Relaxed structures from a DFT study of the gas-phase oxygen transfer Ir(C2H4)Cp + N2O → IrO(C2H4)Cp + N2

They can include metastable forms and fragments. Learned potentials proposed many of the starting structures.

A free molecule (7 C, 9 H, 1 Ir and 1 O atoms, singlet), relaxed in ωB97X-D3(BJ):
18
pbc="F F F"
Ir 0.292 0.543 -0.212
C 1.977 0.152 1.025
H 1.706 -0.46 1.892
H 2.481 1.095 1.25
C 2.173 -0.448 -0.242
H 2.826 0.043 -0.968
H 2.056 -1.53 -0.367
C -1.916 0.972 0.035
H -2.294 1.977 0.218
C -1.474 0.038 1.04
H -1.507 0.202 2.116
C -1.053 -1.157 0.384
H -0.685 -2.061 0.868
C -1.155 -0.937 -1.023
H -0.902 -1.652 -1.805
C -1.72 0.373 -1.234
H -1.922 0.834 -2.2
O 1.118 2.015 -0.778

A free molecule (7 C, 9 H, 1 Ir and 1 O atoms, triplet), relaxed in ωB97X-D3(BJ):
18
pbc="F F F"
Ir 0.343 0.593 0.073
C 1.704 0.07 -1.456
H 1.285 -0.662 -2.156
H 2.128 0.961 -1.929
C 2.205 -0.369 -0.193
H 3.009 0.19 0.295
H 2.168 -1.432 0.065
C -1.657 0.906 1.023
H -1.906 1.855 1.498
C -1.074 -0.228 1.678
H -0.799 -0.298 2.73
C -0.908 -1.243 0.688
H -0.463 -2.224 0.851
C -1.425 -0.758 -0.548
H -1.438 -1.306 -1.49
C -1.916 0.565 -0.347
H -2.386 1.201 -1.095
O 1.131 2.18 0.315

The reactants' complex (7 C, 9 H, 1 Ir, 2 N and 1 O atoms, singlet), relaxed in ωB97X-D3(BJ):
20
pbc="F F F"
Ir 0.021 -0.139 -0.08
C -0.145 0.671 -2
H 0.364 0.121 -2.802
H 0.054 1.748 -2.036
C -1.437 0.207 -1.539
H -1.879 -0.684 -2.001
H -2.189 0.943 -1.234
C 0.129 -0.472 2.162
H -0.061 -1.419 2.666
C 1.421 -0.009 1.7
H 2.361 -0.55 1.802
C 1.258 1.272 1.122
H 2.044 1.897 0.702
C -0.157 1.583 1.154
H -0.609 2.518 0.825
C -0.834 0.522 1.869
H -1.896 0.484 2.108
N 0.346 -1.901 -0.947
N 0.513 -2.873 -1.465
O 0.699 -3.918 -2.005
